Relaxed structures: P-3m1 PtS2(0001) on P63/mmc MoTe2(0001)

7 cells of PtS2(0001) on 7 of MoTe2(0001), with [5-1-40] along [5-4-10]; the film is strained by −0.3% and −0.3% in the plane and +0.5% along its normal. The learned potential PET-MAD placed the film on the substrate, for up to three pairs of terminations. DFT then relaxed up to 6 Å on each side of the interface, with the rest of the substrate held and the rest of the film rigid, and the same atoms of each slab alone.

The interface (28 Mo, 35 Pt, 70 S and 56 Te atoms), relaxed in r2SCAN+rVV10:
189
Lattice="-1.7729 9.2123 0 -7.0916 -6.1415 0 0 0 64.8" pbc="T T F"
Te -7.097 -2.047 6.861
Te -3.551 -2.047 6.861
Te -5.324 1.024 6.861
Te -1.778 1.024 6.861
Te -7.097 4.094 6.861
Te -3.551 4.094 6.861
Te -1.778 7.165 6.861
Mo -7.099 -4.094 8.65
Mo -5.326 -1.023 8.65
Mo -1.78 -1.023 8.65
Mo -7.099 2.048 8.65
Mo -3.553 2.048 8.65
Mo -5.326 5.119 8.65
Mo -1.78 5.119 8.65
Te -7.098 -2.047 10.444
Te -3.552 -2.047 10.444
Te -5.325 1.023 10.444
Te -1.779 1.023 10.444
Te -7.098 4.094 10.444
Te -3.552 4.094 10.444
Te -1.779 7.165 10.444
Te -7.092 -4.094 13.922
Te -5.319 -1.024 13.922
Te -1.773 -1.024 13.922
Te -7.092 2.047 13.922
Te -3.546 2.047 13.922
Te -5.319 5.118 13.922
Te -1.773 5.118 13.922
Mo -7.092 -2.047 15.717
Mo -3.546 -2.047 15.717
Mo -5.319 1.024 15.717
Mo -1.773 1.024 15.717
Mo -7.092 4.094 15.717
Mo -3.546 4.094 15.717
Mo -1.773 7.165 15.717
Te -7.092 -4.094 17.513
Te -5.319 -1.024 17.513
Te -1.773 -1.024 17.513
Te -7.092 2.047 17.513
Te -3.546 2.047 17.513
Te -5.319 5.118 17.513
Te -1.773 5.118 17.513
Te -7.092 -2.047 21.042
Te -3.546 -2.047 21.042
Te -5.319 1.024 21.042
Te -1.773 1.024 21.042
Te -7.092 4.094 21.042
Te -3.546 4.094 21.042
Te -1.773 7.165 21.042
Mo -7.092 -4.094 22.837
Mo -5.319 -1.024 22.837
Mo -1.773 -1.024 22.837
Mo -7.092 2.047 22.837
Mo -3.546 2.047 22.837
Mo -5.319 5.118 22.837
Mo -1.773 5.118 22.837
Te -7.092 -2.047 24.632
Te -3.546 -2.047 24.632
Te -5.319 1.024 24.632
Te -1.773 1.024 24.632
Te -7.092 4.094 24.632
Te -3.546 4.094 24.632
Te -1.773 7.165 24.632
Te -7.092 -4.089 28.077
Te -5.314 -1.016 28.079
Te -1.76 -1.026 28.079
Te -7.086 2.047 28.069
Te -3.533 2.05 28.077
Te -5.318 5.113 28.079
Te -1.768 5.11 28.077
Mo -7.088 -2.046 29.874
Mo -3.54 -2.048 29.863
Mo -5.311 1.04 29.866
Mo -1.765 1.024 29.875
Mo -7.103 4.087 29.866
Mo -3.541 4.09 29.874
Mo -1.753 7.153 29.866
Te -5.305 -1.001 31.645
Te -1.751 -1.041 31.645
Te -5.336 5.114 31.645
Te -7.087 -4.09 31.669
Te -7.086 2.047 31.669
Te -3.535 2.046 31.669
Te -1.77 5.114 31.669
S -5.574 -1.761 35.105
S -2.293 -0.427 35.105
S -8.361 0.459 35.09
S -5.08 1.752 35.09
S -1.775 3.077 35.072
S -7.84 3.947 35.091
S -4.55 5.277 35.105
Pt -4.811 -3.653 36.341
Pt -7.604 -1.457 36.324
Pt -4.312 -0.141 36.341
Pt -1.014 1.179 36.324
Pt -7.093 2.052 36.342
Pt -3.799 3.365 36.323
Pt -3.293 6.883 36.342
S -6.843 -3.356 37.55
S -3.038 1.47 37.55
S -2.534 4.973 37.549
S -3.548 -2.042 37.566
S -6.344 0.145 37.564
S -5.816 3.656 37.563
S -2.028 8.499 37.562
S -6.082 -5.263 40.234
S -5.575 -1.754 40.234
S -2.283 -0.437 40.234
S -5.069 1.756 40.234
S -1.776 3.072 40.234
S -4.562 5.265 40.234
S -1.27 6.581 40.234
Pt -4.816 -3.652 41.466
Pt -7.602 -1.459 41.466
Pt -4.31 -0.143 41.466
Pt -1.017 1.173 41.466
Pt -7.096 2.051 41.466
Pt -3.803 3.367 41.466
Pt -3.297 6.876 41.466
S -6.843 -3.36 42.697
S -3.55 -2.044 42.697
S -6.336 0.15 42.697
S -3.043 1.466 42.697
S -5.829 3.659 42.697
S -2.537 4.975 42.697
S -2.03 8.485 42.697
S -6.082 -5.263 45.351
S -5.575 -1.754 45.351
S -2.283 -0.437 45.351
S -5.069 1.756 45.351
S -1.776 3.072 45.351
S -4.562 5.265 45.351
S -1.27 6.581 45.351
Pt -4.816 -3.652 46.583
Pt -7.602 -1.459 46.583
Pt -4.31 -0.143 46.583
Pt -1.017 1.173 46.583
Pt -7.096 2.051 46.583
Pt -3.803 3.367 46.583
Pt -3.297 6.876 46.583
S -6.843 -3.36 47.814
S -3.55 -2.044 47.814
S -6.336 0.15 47.814
S -3.043 1.466 47.814
S -5.829 3.659 47.814
S -2.537 4.975 47.814
S -2.03 8.485 47.814
S -6.082 -5.263 50.468
S -5.575 -1.754 50.468
S -2.283 -0.437 50.468
S -5.069 1.756 50.468
S -1.776 3.072 50.468
S -4.562 5.265 50.468
S -1.27 6.581 50.468
Pt -4.816 -3.652 51.7
Pt -7.602 -1.459 51.7
Pt -4.31 -0.143 51.7
Pt -1.017 1.173 51.7
Pt -7.096 2.051 51.7
Pt -3.803 3.367 51.7
Pt -3.297 6.876 51.7
S -6.843 -3.36 52.931
S -3.55 -2.044 52.931
S -6.336 0.15 52.931
S -3.043 1.466 52.931
S -5.829 3.659 52.931
S -2.537 4.975 52.931
S -2.03 8.485 52.931
S -6.086 -5.271 55.571
S -5.58 -1.761 55.571
S -2.287 -0.446 55.571
S -5.073 1.748 55.571
S -1.781 3.064 55.571
S -4.567 5.257 55.571
S -1.274 6.573 55.571
Pt -4.82 -3.664 56.791
Pt -7.606 -1.47 56.791
Pt -4.314 -0.154 56.791
Pt -1.021 1.162 56.791
Pt -7.1 2.039 56.791
Pt -3.807 3.355 56.791
Pt -3.3 6.865 56.791
S -6.846 -3.37 58.034
S -3.554 -2.054 58.034
S -6.34 0.139 58.034
S -3.047 1.455 58.034
S -5.833 3.648 58.034
S -2.541 4.965 58.034
S -2.034 8.474 58.034

The strained slab of P-3m1 PtS2(0001) alone (35 Pt and 70 S atoms), relaxed in r2SCAN+rVV10:
105
Lattice="-1.7729 9.2123 0 -7.0916 -6.1415 0 0 0 36" pbc="T T F"
S -6.077 -5.26 6.554
S -5.57 -1.75 6.554
S -2.278 -0.434 6.554
S -8.356 0.443 6.554
S -5.064 1.759 6.554
S -1.771 3.075 6.554
S -4.557 5.269 6.554
Pt -4.81 -3.653 7.795
Pt -7.596 -1.46 7.795
Pt -4.303 -0.144 7.795
Pt -1.011 1.173 7.795
Pt -7.089 2.05 7.795
Pt -3.797 3.366 7.795
Pt -3.29 6.875 7.795
S -6.837 -3.36 9.016
S -3.544 -2.044 9.016
S -6.33 0.15 9.016
S -3.037 1.466 9.016
S -5.823 3.659 9.016
S -2.531 4.975 9.016
S -2.024 8.485 9.016
S -6.082 -5.254 11.646
S -5.575 -1.744 11.646
S -2.283 -0.428 11.646
S -5.069 1.765 11.646
S -1.776 3.081 11.646
S -4.562 5.274 11.646
S -1.269 6.591 11.646
Pt -4.816 -3.643 12.879
Pt -7.602 -1.45 12.879
Pt -4.309 -0.134 12.879
Pt -1.017 1.182 12.879
Pt -7.095 2.06 12.879
Pt -3.803 3.376 12.879
Pt -3.296 6.885 12.879
S -6.842 -3.351 14.109
S -3.55 -2.035 14.109
S -6.336 0.159 14.109
S -3.043 1.475 14.109
S -5.829 3.668 14.109
S -2.537 4.984 14.109
S -2.03 8.494 14.109
S -6.082 -5.254 16.764
S -5.575 -1.744 16.764
S -2.283 -0.428 16.764
S -5.069 1.765 16.764
S -1.776 3.081 16.764
S -4.562 5.274 16.764
S -1.269 6.591 16.764
Pt -4.816 -3.643 17.996
Pt -7.602 -1.45 17.996
Pt -4.309 -0.134 17.996
Pt -1.017 1.182 17.996
Pt -7.095 2.06 17.996
Pt -3.803 3.376 17.996
Pt -3.296 6.885 17.996
S -6.842 -3.351 19.227
S -3.55 -2.035 19.227
S -6.336 0.159 19.227
S -3.043 1.475 19.227
S -5.829 3.668 19.227
S -2.537 4.984 19.227
S -2.03 8.494 19.227
S -6.082 -5.254 21.881
S -5.575 -1.744 21.881
S -2.283 -0.428 21.881
S -5.069 1.765 21.881
S -1.776 3.081 21.881
S -4.562 5.274 21.881
S -1.269 6.591 21.881
Pt -4.816 -3.643 23.113
Pt -7.602 -1.45 23.113
Pt -4.309 -0.134 23.113
Pt -1.017 1.182 23.113
Pt -7.095 2.06 23.113
Pt -3.803 3.376 23.113
Pt -3.296 6.885 23.113
S -6.842 -3.351 24.344
S -3.55 -2.035 24.344
S -6.336 0.159 24.344
S -3.043 1.475 24.344
S -5.829 3.668 24.344
S -2.537 4.984 24.344
S -2.03 8.494 24.344
S -6.086 -5.262 26.984
S -5.579 -1.752 26.984
S -2.287 -0.436 26.984
S -5.073 1.757 26.984
S -1.78 3.073 26.984
S -4.566 5.266 26.984
S -1.274 6.582 26.984
Pt -4.82 -3.655 28.204
Pt -7.606 -1.461 28.204
Pt -4.313 -0.145 28.204
Pt -1.021 1.171 28.204
Pt -7.099 2.048 28.204
Pt -3.807 3.364 28.204
Pt -3.3 6.874 28.204
S -6.846 -3.361 29.446
S -3.554 -2.045 29.446
S -6.34 0.148 29.446
S -3.047 1.464 29.446
S -5.833 3.658 29.446
S -2.541 4.974 29.446
S -2.034 8.483 29.446
